Relaxed structures from a DFT study of Sn at the coincidence interface of Cu(111) with Al-terminated α-Al2O3(0001)

They can include metastable forms and reference structures, such as a clean host or a free molecule. Learned potentials proposed many of the starting structures, and made any amorphous part.

A periodic cell (Al32Cu94O48Sn), relaxed in r2SCAN with the first 29 atoms held:
175
Lattice="8.8491 2.1896 0 -6.3208 6.5688 0 0 0 25.072" pbc="T T T"
O 0.329 1.472 20.946
O -5.209 5.547 20.946
O 1.09 8.306 20.946
O -2.054 2.278 20.986
O 4.766 2.576 20.965
O 2.378 3.343 20.965
O -0.176 3.919 20.971
O -2.837 4.761 20.971
O 4.236 5.027 20.965
O 1.584 5.838 20.986
O -0.777 6.645 20.971
O -3.319 7.209 20.986
Al 1.89 1.812 21.514
Al 6.335 2.918 21.514
Al -1.263 5.108 21.515
Al 3.155 6.215 21.514
Cu -2.489 2.88 23.58
Cu 0.013 2.957 23.582
Cu -3.765 5.079 23.582
Cu 1.279 5.161 23.58
Cu -2.58 7.284 23.58
Cu -0.038 7.289 23.582
Cu 2.517 2.939 23.73
Cu 5.046 2.898 23.73
Cu 3.817 5.109 23.73
Cu 1.235 0.764 23.788
Cu 7.571 2.875 23.788
Cu 2.574 7.307 23.788
Cu -1.263 5.108 23.91
Cu -1.25 2.213 0.64
Cu -3.775 6.542 0.64
Cu 1.236 6.564 0.64
Cu 1.248 2.204 0.682
Cu 3.777 2.181 0.655
Cu 6.315 2.163 0.681
Cu -2.558 4.339 0.677
Cu 0.049 4.369 0.678
Cu 2.533 4.393 0.655
Cu 5.071 4.365 0.655
Cu -1.281 6.612 0.678
Cu 3.817 6.572 0.682
Cu 2.529 8.755 0.723
Cu 2.522 1.446 2.706
Cu -0.003 1.459 2.73
Cu 5.049 1.463 2.732
Cu -1.261 3.647 2.709
Cu 1.276 3.644 2.731
Cu 3.792 3.643 2.711
Cu 6.328 3.64 2.706
Cu -5.051 5.83 2.73
Cu -2.526 5.826 2.709
Cu -0.007 5.833 2.709
Cu 2.525 5.84 2.706
Cu 5.051 5.82 2.731
Cu 1.259 8.017 2.729
Cu 1.261 0.722 4.781
Cu -2.526 2.907 4.769
Cu -0.007 2.911 4.773
Cu 2.527 2.911 4.779
Cu 5.052 2.912 4.779
Cu 7.581 2.909 4.782
Cu -3.792 5.103 4.773
Cu -1.267 5.1 4.773
Cu 1.262 5.106 4.77
Cu 3.789 5.098 4.779
Cu -2.537 7.288 4.769
Cu -0.002 7.286 4.773
Cu 2.526 7.289 4.782
Cu -1.275 2.171 6.845
Cu 1.254 2.18 6.832
Cu 3.771 2.174 6.836
Cu 6.313 2.173 6.833
Cu -2.537 4.369 6.818
Cu -0.006 4.362 6.818
Cu 2.529 4.382 6.836
Cu 5.061 4.354 6.837
Cu -3.801 6.564 6.845
Cu -1.267 6.558 6.819
Cu 1.265 6.555 6.844
Cu 3.791 6.558 6.832
Cu 2.523 8.746 6.837
Cu -0.004 1.427 8.887
Cu 2.493 1.444 8.945
Cu 5.012 1.455 8.861
Cu -1.293 3.638 8.867
Cu 3.786 3.635 8.876
Cu 6.332 3.612 8.946
Cu 1.286 3.664 8.862
Cu -5.079 5.831 8.888
Cu -2.521 5.843 8.869
Cu 0.002 5.803 8.867
Cu 5.062 5.788 8.861
Cu 2.533 5.851 8.943
Cu 1.271 8.025 8.889
Cu 0.09 2.895 10.794
Cu -3.853 5.014 10.8
Cu -0.05 7.365 10.797
Cu 2.515 2.929 10.961
Cu 5.032 2.882 10.96
Cu 3.81 5.088 10.954
Cu 1.23 0.689 11.074
Cu -2.572 2.824 11.091
Cu 7.612 2.891 11.076
Cu 1.342 5.103 11.092
Cu 2.515 7.318 11.068
Cu -2.585 7.351 11.087
Sn -1.272 5.09 11.323
Cu -0.817 2.425 12.842
Cu -3.806 6.049 12.843
Cu 0.831 6.837 12.841
Cu 3.791 3.646 12.86
Al -6.319 6.566 13.638
Al 4.437 1.114 13.669
Al 1.278 4.356 13.671
Al 5.664 5.469 13.671
O 0.755 2.846 14.311
O -4.23 4.488 14.311
O -0.315 7.985 14.311
O -1.062 1.157 14.376
O 3.361 2.276 14.361
O -1.63 3.613 14.364
O 5.196 3.957 14.362
O 2.823 4.707 14.361
O 0.213 5.537 14.364
O -2.373 6.17 14.364
O -4.783 6.906 14.376
O 2.056 7.255 14.376
Al 1.886 1.835 15.301
Al 6.316 2.901 15.302
Al -1.263 5.107 15.308
Al 3.178 6.205 15.302
Al -0.639 2.551 15.633
Al 3.793 3.647 15.644
Al -3.789 5.844 15.633
Al 0.638 6.925 15.633
O 4.945 2.57 16.549
O 2.285 3.189 16.548
O 4.151 5.183 16.549
O 2.878 0.808 16.553
O 0.519 1.488 16.55
O 7.301 1.891 16.55
O -0.283 4.083 16.551
O 6.71 4.274 16.552
O -2.64 4.77 16.551
O 1.792 5.86 16.552
O -0.867 6.468 16.551
O 3.561 7.563 16.55
Al -3.156 3.283 17.468
Al 1.264 4.38 17.468
Al -6.32 6.567 17.458
Al -1.897 7.659 17.468
Al 1.897 1.825 17.91
Al 6.32 2.917 17.91
Al -1.263 5.108 17.913
Al 3.163 6.202 17.91
O -0.975 1.038 18.759
O 3.451 2.13 18.769
O 0.853 3.017 18.763
O -1.776 3.61 18.77
O 5.28 4.11 18.769
O -4.132 4.32 18.763
O 2.65 4.704 18.769
O 0.29 5.413 18.77
O -2.304 6.3 18.77
O -4.932 6.893 18.759
O 2.118 7.392 18.759
O -0.511 7.986 18.763
Al -0.634 2.553 19.803
Al 3.793 3.648 19.812
Al -3.79 5.84 19.803
Al 0.635 6.93 19.803
Al 4.433 1.1 20.041
Al 1.266 4.37 20.041
Al 5.681 5.476 20.041
Al -6.32 6.568 20.025

A periodic cell (Al32Cu94O48Sn), relaxed in r2SCAN with the first 29 atoms held:
175
Lattice="8.8491 2.1896 0 -6.3208 6.5688 0 0 0 25.072" pbc="T T T"
O 0.329 1.472 20.946
O -5.209 5.547 20.946
O 1.09 8.306 20.946
O -2.054 2.278 20.986
O 4.766 2.576 20.965
O 2.378 3.343 20.965
O -0.176 3.919 20.971
O -2.837 4.761 20.971
O 4.236 5.027 20.965
O 1.584 5.838 20.986
O -0.777 6.645 20.971
O -3.319 7.209 20.986
Al 1.89 1.812 21.514
Al 6.335 2.918 21.514
Al -1.263 5.108 21.515
Al 3.155 6.215 21.514
Cu -2.489 2.88 23.58
Cu 0.013 2.957 23.582
Cu -3.765 5.079 23.582
Cu 1.279 5.161 23.58
Cu -2.58 7.284 23.58
Cu -0.038 7.289 23.582
Cu 2.517 2.939 23.73
Cu 5.046 2.898 23.73
Cu 3.817 5.109 23.73
Cu 1.235 0.764 23.788
Cu 7.571 2.875 23.788
Cu 2.574 7.307 23.788
Cu -1.263 5.108 23.91
Cu -1.259 2.224 0.636
Cu 2.523 4.404 0.65
Cu -3.784 6.552 0.638
Cu 1.227 6.576 0.638
Cu -0.007 0.008 0.72
Cu 1.239 2.217 0.677
Cu 3.77 2.191 0.653
Cu 6.305 2.174 0.68
Cu -2.567 4.35 0.676
Cu 0.041 4.381 0.68
Cu 5.063 4.376 0.651
Cu -1.289 6.62 0.676
Cu 3.809 6.582 0.679
Cu -0.018 1.481 2.724
Cu 2.506 1.465 2.698
Cu 5.032 1.482 2.73
Cu -1.277 3.669 2.706
Cu 1.261 3.666 2.728
Cu 3.776 3.664 2.701
Cu 6.312 3.663 2.7
Cu -5.07 5.849 2.726
Cu -2.545 5.847 2.707
Cu 5.033 5.841 2.725
Cu -0.024 5.854 2.713
Cu 2.507 5.86 2.7
Cu 1.24 8.039 2.726
Cu 1.238 0.75 4.772
Cu -2.552 2.942 4.761
Cu -0.028 2.946 4.765
Cu 2.507 2.939 4.764
Cu 5.03 2.943 4.768
Cu 7.557 2.947 4.774
Cu -3.821 5.131 4.768
Cu -1.294 5.133 4.772
Cu 1.238 5.138 4.772
Cu 3.763 5.126 4.766
Cu -2.561 7.315 4.767
Cu -0.026 7.318 4.777
Cu 2.494 7.319 4.775
Cu -1.308 2.228 6.834
Cu 1.226 2.218 6.812
Cu 3.749 2.213 6.818
Cu 6.286 2.219 6.825
Cu 8.806 2.217 6.821
Cu -2.576 4.416 6.819
Cu -0.044 4.408 6.818
Cu 2.497 4.412 6.82
Cu 5.028 4.397 6.818
Cu -3.833 6.594 6.839
Cu -1.298 6.598 6.827
Cu 3.747 6.593 6.814
Cu 1.226 6.593 6.862
Cu 1.236 3.713 8.837
Cu 5.007 5.836 8.839
Cu -0.06 1.502 8.854
Cu 2.485 1.504 8.89
Cu 4.991 1.508 8.86
Cu -1.357 3.713 8.882
Cu 3.753 3.684 8.859
Cu 6.291 3.681 8.92
Cu -0.051 5.839 8.904
Cu -5.125 5.858 8.868
Cu -2.549 5.9 8.892
Cu 2.488 5.875 8.926
Cu 1.215 8.075 8.893
Cu -0.029 3.109 10.799
Cu -3.812 5.017 10.789
Cu -0.129 7.351 10.826
Cu 5.001 2.945 10.928
Cu 2.483 3.066 10.942
Cu 3.777 5.146 10.954
Cu 2.416 7.31 11.024
Cu -2.567 2.936 11.08
Cu 7.476 2.933 11.056
Cu -1.342 5.169 11.088
Cu 1.215 5.179 11.065
Cu -2.518 7.362 11.1
Sn 1.214 0.799 11.188
Cu -0.822 2.421 12.83
Cu 0.802 6.832 12.849
Cu 3.803 3.66 12.855
Cu -3.647 5.961 12.873
Al 1.265 4.349 13.641
Al 5.688 5.468 13.646
Al -1.855 7.67 13.654
Al 2.531 8.737 13.747
O 3.379 2.261 14.349
O 0.767 2.837 14.307
O -4.215 4.477 14.312
O 2.816 4.694 14.349
O -0.299 7.984 14.321
O -1.067 1.162 14.382
O -1.616 3.608 14.366
O 5.204 3.96 14.354
O 0.217 5.533 14.36
O -2.354 6.173 14.392
O -4.758 6.892 14.383
O 2.058 7.223 14.386
Al 1.902 1.831 15.298
Al 6.313 2.903 15.309
Al -1.25 5.096 15.309
Al 3.19 6.181 15.302
Al -0.63 2.551 15.633
Al 3.798 3.638 15.632
Al -3.778 5.837 15.649
Al 0.642 6.915 15.643
O 0.525 1.481 16.546
O 4.949 2.567 16.548
O 2.293 3.183 16.545
O 4.157 5.172 16.544
O 3.565 7.554 16.549
O 2.884 0.804 16.559
O 7.308 1.886 16.55
O -0.274 4.078 16.553
O 6.717 4.27 16.556
O -2.632 4.762 16.557
O 1.8 5.851 16.556
O -0.86 6.461 16.558
Al -3.153 3.277 17.47
Al 1.271 4.373 17.469
Al -6.314 6.563 17.461
Al -1.89 7.656 17.471
Al 1.902 1.821 17.91
Al 6.325 2.915 17.913
Al -1.259 5.104 17.917
Al 3.165 6.197 17.912
O -0.971 1.036 18.76
O 3.454 2.128 18.77
O 0.857 3.013 18.762
O -1.773 3.607 18.772
O 5.282 4.107 18.77
O -4.13 4.317 18.762
O 2.654 4.7 18.769
O 0.294 5.41 18.771
O -2.301 6.298 18.772
O -4.929 6.89 18.759
O 2.12 7.389 18.76
O -0.508 7.984 18.763
Al -0.633 2.552 19.804
Al 3.795 3.647 19.813
Al -3.789 5.839 19.804
Al 0.636 6.929 19.804
Al 4.433 1.099 20.042
Al 1.267 4.369 20.042
Al 5.682 5.475 20.042
Al -6.319 6.567 20.027

A periodic cell (Al32Cu94O48Sn), relaxed in r2SCAN with the first 29 atoms held:
175
Lattice="8.8491 2.1896 0 -6.3208 6.5688 0 0 0 25.072" pbc="T T T"
O 0.329 1.472 20.946
O -5.209 5.547 20.946
O 1.09 8.306 20.946
O -2.054 2.278 20.986
O 4.766 2.576 20.965
O 2.378 3.343 20.965
O -0.176 3.919 20.971
O -2.837 4.761 20.971
O 4.236 5.027 20.965
O 1.584 5.838 20.986
O -0.777 6.645 20.971
O -3.319 7.209 20.986
Al 1.89 1.812 21.514
Al 6.335 2.918 21.514
Al -1.263 5.108 21.515
Al 3.155 6.215 21.514
Cu -2.489 2.88 23.58
Cu 0.013 2.957 23.582
Cu -3.765 5.079 23.582
Cu 1.279 5.161 23.58
Cu -2.58 7.284 23.58
Cu -0.038 7.289 23.582
Cu 2.517 2.939 23.73
Cu 5.046 2.898 23.73
Cu 3.817 5.109 23.73
Cu 1.235 0.764 23.788
Cu 7.571 2.875 23.788
Cu 2.574 7.307 23.788
Cu -1.263 5.108 23.91
Cu -1.271 2.2 0.64
Cu -3.797 6.526 0.638
Cu 1.216 6.552 0.637
Cu 6.295 2.149 0.679
Cu 1.227 2.194 0.679
Cu 3.758 2.166 0.651
Cu -2.578 4.325 0.669
Cu 0.028 4.356 0.68
Cu 2.511 4.381 0.651
Cu 5.05 4.352 0.655
Cu -1.302 6.598 0.681
Cu 3.795 6.558 0.682
Cu 2.51 8.743 0.722
Cu -0.043 1.436 2.728
Cu 2.482 1.42 2.697
Cu 5.009 1.437 2.732
Cu -1.301 3.623 2.705
Cu 1.238 3.62 2.728
Cu 3.753 3.616 2.703
Cu 6.29 3.615 2.704
Cu -5.094 5.803 2.73
Cu -2.569 5.8 2.705
Cu -0.046 5.81 2.71
Cu 2.486 5.815 2.702
Cu 5.012 5.796 2.726
Cu 1.219 7.993 2.73
Cu 1.202 0.683 4.777
Cu -2.582 2.872 4.762
Cu -0.061 2.88 4.765
Cu 2.471 2.873 4.765
Cu 4.997 2.876 4.772
Cu 7.525 2.877 4.784
Cu -3.855 5.064 4.771
Cu -1.327 5.068 4.767
Cu 1.205 5.075 4.766
Cu 3.734 5.059 4.768
Cu -2.598 7.248 4.763
Cu 2.463 7.25 4.783
Cu -0.06 7.252 4.78
Cu -1.343 2.131 6.84
Cu 1.181 2.131 6.817
Cu 3.705 2.126 6.816
Cu 6.243 2.132 6.838
Cu -2.618 4.327 6.809
Cu -0.085 4.328 6.806
Cu 2.455 4.331 6.814
Cu 4.992 4.31 6.826
Cu -3.882 6.505 6.842
Cu -1.349 6.513 6.823
Cu 3.707 6.502 6.826
Cu 2.444 8.69 6.838
Cu 1.179 6.507 6.864
Cu -1.406 3.608 8.847
Cu 1.172 3.614 8.823
Cu 3.704 3.581 8.848
Cu 4.967 5.741 8.85
Cu -0.09 1.359 8.879
Cu 2.417 1.368 8.893
Cu 4.939 1.401 8.861
Cu 6.255 3.576 8.942
Cu -0.118 5.74 8.894
Cu -5.171 5.755 8.899
Cu -2.614 5.782 8.882
Cu 2.428 5.781 8.931
Cu 1.166 7.969 8.916
Cu -0.166 2.909 10.745
Cu -3.891 4.951 10.82
Cu -0.191 7.227 10.834
Cu 5.006 2.806 10.948
Cu 3.737 5.072 10.925
Cu -2.618 7.164 11.045
Cu 2.406 7.232 11.036
Cu 1.11 0.545 11.111
Cu -2.645 2.818 11.098
Sn 2.348 2.83 11.15
Cu 7.51 2.82 11.097
Cu -1.423 5.016 11.056
Cu 1.095 5.114 11.075
Cu -0.876 2.388 12.831
Cu 3.918 3.692 12.903
Cu -3.766 6.001 12.855
Cu 0.81 6.839 12.852
Al -6.301 6.566 13.64
Al -1.857 7.657 13.649
Al -3.146 3.323 13.654
Al 1.264 4.378 13.702
O 0.779 2.849 14.314
O -4.219 4.49 14.324
O -0.306 8 14.315
O -1.042 1.158 14.384
O 3.4 2.272 14.351
O -1.594 3.621 14.36
O 5.227 3.998 14.375
O 2.833 4.71 14.353
O 0.213 5.562 14.38
O -2.365 6.163 14.364
O -4.764 6.909 14.371
O 2.065 7.256 14.37
Al 1.911 1.838 15.294
Al 6.331 2.912 15.306
Al -1.256 5.111 15.314
Al 3.185 6.207 15.303
Al -0.619 2.555 15.63
Al 3.807 3.653 15.649
Al -3.782 5.848 15.638
Al 0.645 6.936 15.64
O 0.534 1.491 16.549
O 4.957 2.578 16.55
O 2.298 3.193 16.545
O 2.89 0.812 16.551
O 7.31 1.896 16.554
O -0.272 4.088 16.553
O 6.725 4.281 16.554
O -2.632 4.772 16.553
O 4.157 5.187 16.552
O 1.8 5.863 16.552
O -0.861 6.474 16.556
O 3.567 7.567 16.552
Al 0.01 0.003 17.459
Al -3.148 3.285 17.469
Al 1.272 4.382 17.469
Al -1.889 7.665 17.47
Al 1.903 1.827 17.908
Al 6.328 2.921 17.913
Al -1.257 5.111 17.916
Al 3.169 6.205 17.912
O -0.969 1.04 18.76
O 3.455 2.133 18.768
O 0.858 3.019 18.762
O -1.771 3.613 18.771
O 5.284 4.112 18.77
O -4.127 4.322 18.763
O 2.654 4.706 18.769
O 0.295 5.415 18.771
O -2.3 6.303 18.771
O -4.927 6.896 18.76
O 2.122 7.394 18.76
O -0.507 7.989 18.764
Al -0.632 2.554 19.803
Al 3.795 3.649 19.813
Al -3.788 5.841 19.804
Al 0.637 6.931 19.804
Al 4.433 1.1 20.042
Al 1.268 4.37 20.042
Al 5.682 5.477 20.042
Al -6.319 6.568 20.026

A periodic cell (Al32Cu94O48Sn), relaxed in r2SCAN with the first 29 atoms held:
175
Lattice="8.8491 2.1896 0 -6.3208 6.5688 0 0 0 25.072" pbc="T T T"
O 0.329 1.472 20.946
O -5.209 5.547 20.946
O 1.09 8.306 20.946
O -2.054 2.278 20.986
O 4.766 2.576 20.965
O 2.378 3.343 20.965
O -0.176 3.919 20.971
O -2.837 4.761 20.971
O 4.236 5.027 20.965
O 1.584 5.838 20.986
O -0.777 6.645 20.971
O -3.319 7.209 20.986
Al 1.89 1.812 21.514
Al 6.335 2.918 21.514
Al -1.263 5.108 21.515
Al 3.155 6.215 21.514
Cu -2.489 2.88 23.58
Cu 0.013 2.957 23.582
Cu -3.765 5.079 23.582
Cu 1.279 5.161 23.58
Cu -2.58 7.284 23.58
Cu -0.038 7.289 23.582
Cu 2.517 2.939 23.73
Cu 5.046 2.898 23.73
Cu 3.817 5.109 23.73
Cu 1.235 0.764 23.788
Cu 7.571 2.875 23.788
Cu 2.574 7.307 23.788
Cu -1.263 5.108 23.91
Cu -1.234 2.223 0.634
Cu 5.087 4.376 0.649
Cu -3.76 6.552 0.634
Cu 1.251 6.574 0.639
Cu 0.015 0.008 0.72
Cu 1.262 2.215 0.677
Cu 3.791 2.191 0.65
Cu 6.329 2.173 0.679
Cu -2.544 4.347 0.678
Cu 0.065 4.379 0.671
Cu 2.548 4.402 0.653
Cu -1.266 6.621 0.672
Cu 3.832 6.583 0.677
Cu 0.027 1.48 2.724
Cu 2.551 1.467 2.695
Cu 5.076 1.48 2.722
Cu -1.231 3.666 2.701
Cu 1.305 3.665 2.723
Cu 3.823 3.663 2.701
Cu 6.359 3.66 2.697
Cu -2.5 5.846 2.7
Cu 5.078 5.839 2.726
Cu -5.023 5.85 2.724
Cu 0.021 5.85 2.701
Cu 2.553 5.86 2.704
Cu 1.288 8.037 2.724
Cu 1.308 0.753 4.77
Cu -2.483 2.935 4.757
Cu 0.039 2.942 4.764
Cu 2.573 2.943 4.762
Cu 5.097 2.939 4.761
Cu 7.629 2.94 4.771
Cu -3.754 5.131 4.766
Cu -1.229 5.129 4.757
Cu 1.303 5.136 4.764
Cu 3.831 5.126 4.771
Cu -2.497 7.316 4.756
Cu 0.041 7.312 4.758
Cu 2.569 7.32 4.779
Cu 0.064 0.03 6.828
Cu -1.213 2.211 6.829
Cu 1.315 2.223 6.815
Cu 3.83 2.214 6.812
Cu 6.38 2.208 6.805
Cu -2.484 4.401 6.804
Cu 0.038 4.406 6.804
Cu 2.58 4.42 6.825
Cu 5.116 4.386 6.814
Cu -3.745 6.594 6.837
Cu -1.212 6.596 6.798
Cu 1.322 6.596 6.84
Cu 3.844 6.593 6.83
Cu 5.111 1.517 8.821
Cu 1.325 3.718 8.838
Cu 5.125 5.821 8.84
Cu -2.436 5.862 8.844
Cu 0.069 1.488 8.879
Cu 2.548 1.501 8.899
Cu -1.231 3.681 8.865
Cu 3.845 3.693 8.854
Cu 6.406 3.663 8.903
Cu 0.071 5.846 8.852
Cu -5.006 5.861 8.904
Cu 2.597 5.896 8.949
Cu 1.362 8.086 8.868
Cu 0.121 2.997 10.806
Cu -3.701 5.004 10.794
Cu 0.088 7.369 10.758
Cu 5.148 3.025 10.93
Cu 2.54 3.058 10.91
Cu 7.657 2.952 11.044
Cu -1.115 5.081 10.991
Cu 3.891 5.161 10.967
Cu 1.214 0.759 11.073
Cu -2.433 2.939 11.052
Cu 1.357 5.167 11.062
Sn -2.495 7.341 11.145
Cu 2.597 7.364 11.127
Cu -0.787 2.449 12.835
Cu 3.805 3.669 12.846
Cu 0.826 6.785 12.838
Cu -3.971 5.952 12.859
Al 8.825 2.183 13.647
Al 1.255 4.352 13.645
Al 5.671 5.47 13.636
Al -1.889 7.648 13.829
O 0.75 2.844 14.312
O 5.188 3.959 14.348
O -4.241 4.464 14.315
O -0.304 7.987 14.337
O -1.075 1.163 14.371
O 3.341 2.279 14.37
O -1.632 3.603 14.356
O 2.798 4.697 14.358
O 0.197 5.537 14.357
O -2.407 6.124 14.386
O -4.805 6.896 14.395
O 2.044 7.249 14.383
Al 1.87 1.831 15.31
Al 6.311 2.913 15.308
Al -1.269 5.088 15.309
Al 3.162 6.191 15.3
Al -0.645 2.547 15.629
Al 3.779 3.648 15.64
Al -3.799 5.83 15.65
Al 0.635 6.924 15.641
O 4.935 2.569 16.544
O 4.142 5.177 16.548
O -0.876 6.465 16.549
O 2.872 0.803 16.556
O 0.509 1.486 16.554
O 7.295 1.892 16.558
O 2.277 3.184 16.554
O -0.288 4.078 16.55
O 6.704 4.273 16.553
O -2.646 4.759 16.561
O 1.784 5.855 16.557
O 3.551 7.553 16.556
Al 1.257 4.376 17.471
Al 5.685 5.466 17.472
Al -1.901 7.657 17.473
Al 2.524 8.754 17.462
Al 1.893 1.824 17.914
Al 6.319 2.914 17.913
Al -1.27 5.103 17.915
Al 3.157 6.199 17.913
O -0.978 1.036 18.762
O 3.448 2.128 18.771
O 0.85 3.016 18.765
O -1.779 3.606 18.772
O 5.276 4.107 18.769
O -4.136 4.317 18.765
O 2.647 4.701 18.77
O 0.285 5.411 18.77
O -2.307 6.299 18.771
O -4.935 6.891 18.76
O 2.114 7.39 18.762
O -0.515 7.984 18.763
Al -0.636 2.553 19.805
Al 3.792 3.648 19.814
Al -3.792 5.839 19.804
Al 0.633 6.929 19.804
Al 4.431 1.099 20.044
Al 1.266 4.369 20.043
Al 5.681 5.476 20.043
Al -6.321 6.568 20.027

A periodic cell (Al32Cu94O48Sn), relaxed in r2SCAN with the first 29 atoms held:
175
Lattice="8.8491 2.1896 0 -6.3208 6.5688 0 0 0 25.072" pbc="T T T"
O 0.329 1.472 20.946
O -5.209 5.547 20.946
O 1.09 8.306 20.946
O -2.054 2.278 20.986
O 4.766 2.576 20.965
O 2.378 3.343 20.965
O -0.176 3.919 20.971
O -2.837 4.761 20.971
O 4.236 5.027 20.965
O 1.584 5.838 20.986
O -0.777 6.645 20.971
O -3.319 7.209 20.986
Al 1.89 1.812 21.514
Al 6.335 2.918 21.514
Al -1.263 5.108 21.515
Al 3.155 6.215 21.514
Cu -2.489 2.88 23.58
Cu 0.013 2.957 23.582
Cu -3.765 5.079 23.582
Cu 1.279 5.161 23.58
Cu -2.58 7.284 23.58
Cu -0.038 7.289 23.582
Cu 2.517 2.939 23.73
Cu 5.046 2.898 23.73
Cu 3.817 5.109 23.73
Cu 1.235 0.764 23.788
Cu 7.571 2.875 23.788
Cu 2.574 7.307 23.788
Cu -1.263 5.108 23.91
Cu -1.239 2.22 0.633
Cu 5.082 4.371 0.649
Cu -3.765 6.548 0.635
Cu 1.246 6.57 0.638
Cu 0.009 0.001 0.72
Cu 1.258 2.21 0.678
Cu 3.788 2.185 0.653
Cu 6.323 2.168 0.682
Cu -2.55 4.345 0.675
Cu 0.06 4.375 0.672
Cu 2.542 4.399 0.65
Cu -1.27 6.617 0.676
Cu 3.827 6.578 0.675
Cu 0.015 1.47 2.72
Cu 2.541 1.454 2.699
Cu 5.067 1.473 2.733
Cu -1.242 3.661 2.698
Cu 1.296 3.655 2.721
Cu 3.814 3.653 2.7
Cu 6.348 3.653 2.699
Cu -5.034 5.839 2.721
Cu -2.51 5.838 2.704
Cu 0.013 5.846 2.705
Cu 5.069 5.832 2.723
Cu 2.545 5.851 2.698
Cu 1.276 8.027 2.728
Cu 1.285 0.733 4.764
Cu -2.496 2.928 4.756
Cu 0.021 2.931 4.753
Cu 2.56 2.925 4.757
Cu 5.084 2.93 4.773
Cu 7.607 2.929 4.774
Cu -3.768 5.119 4.764
Cu -1.239 5.122 4.761
Cu 1.294 5.123 4.758
Cu 3.823 5.112 4.764
Cu -2.511 7.302 4.769
Cu 0.027 7.302 4.778
Cu 2.55 7.302 4.775
Cu -1.236 2.199 6.829
Cu 1.294 2.196 6.791
Cu 3.815 2.197 6.823
Cu 6.356 2.195 6.835
Cu -2.503 4.4 6.804
Cu 0.029 4.391 6.794
Cu 2.58 4.401 6.804
Cu 5.111 4.38 6.823
Cu -6.296 6.567 6.822
Cu -3.774 6.581 6.835
Cu -1.232 6.58 6.824
Cu 3.825 6.573 6.817
Cu 1.3 6.571 6.853
Cu 0.046 1.434 8.842
Cu -1.278 3.695 8.844
Cu 1.353 3.695 8.781
Cu 5.103 5.822 8.845
Cu 2.553 1.466 8.903
Cu 5.064 1.488 8.864
Cu 6.387 3.642 8.947
Cu 3.856 3.671 8.854
Cu -5.041 5.835 8.878
Cu 0.036 5.828 8.881
Cu -2.484 5.884 8.872
Cu 2.579 5.864 8.938
Cu 1.312 8.043 8.906
Cu -3.741 5.043 10.791
Cu -0.037 7.348 10.801
Sn 0.117 3.015 10.92
Cu 2.651 2.966 10.905
Cu 1.329 0.65 11.024
Cu 5.105 2.913 10.97
Cu 3.873 5.132 10.957
Cu -1.289 5.238 11.032
Cu 7.635 2.849 11.114
Cu -2.549 2.919 11.09
Cu 1.369 5.223 11.101
Cu -2.508 7.345 11.073
Cu 2.581 7.334 11.094
Cu -3.769 6.061 12.832
Cu -0.952 2.341 12.929
Cu 3.816 3.655 12.859
Cu 0.812 6.864 12.852
Al 4.439 1.1 13.65
Al 2.534 8.729 13.649
Al 1.26 4.36 13.69
Al 5.639 5.493 13.658
O 3.365 2.271 14.349
O 0.744 2.846 14.326
O -4.249 4.495 14.321
O -0.324 7.987 14.315
O -1.053 1.123 14.421
O -1.648 3.598 14.372
O 5.199 3.969 14.367
O 2.816 4.703 14.357
O 0.195 5.543 14.357
O -2.382 6.162 14.357
O -4.78 6.909 14.362
O 2.044 7.243 14.391
Al 1.887 1.834 15.296
Al 6.302 2.898 15.316
Al -1.274 5.101 15.301
Al 3.169 6.197 15.311
Al 3.789 3.644 15.64
Al -3.797 5.841 15.631
Al 0.629 6.923 15.64
Al -0.639 2.547 15.655
O 2.875 0.805 16.549
O 2.282 3.186 16.546
O -2.647 4.766 16.55
O -0.876 6.465 16.55
O 0.52 1.483 16.557
O 7.29 1.885 16.563
O 4.936 2.57 16.551
O -0.287 4.084 16.552
O 6.706 4.27 16.564
O 4.144 5.179 16.552
O 1.785 5.855 16.556
O 3.555 7.561 16.554
Al 1.261 4.376 17.471
Al 5.687 5.471 17.47
Al -1.902 7.657 17.469
Al 2.524 8.753 17.462
Al 1.894 1.821 17.909
Al 6.317 2.915 17.918
Al -1.267 5.107 17.913
Al 3.16 6.2 17.914
O -0.977 1.036 18.763
O 3.448 2.128 18.769
O 0.852 3.016 18.762
O -1.778 3.609 18.77
O 5.276 4.109 18.772
O -4.134 4.319 18.764
O 2.648 4.702 18.77
O 0.287 5.412 18.77
O -2.307 6.299 18.77
O -4.933 6.891 18.761
O 2.116 7.39 18.763
O -0.515 7.983 18.765
Al -0.635 2.553 19.804
Al 3.792 3.647 19.813
Al -3.791 5.84 19.804
Al 0.633 6.929 19.804
Al 4.431 1.099 20.042
Al 1.266 4.369 20.042
Al 5.681 5.476 20.043
Al -6.32 6.568 20.027
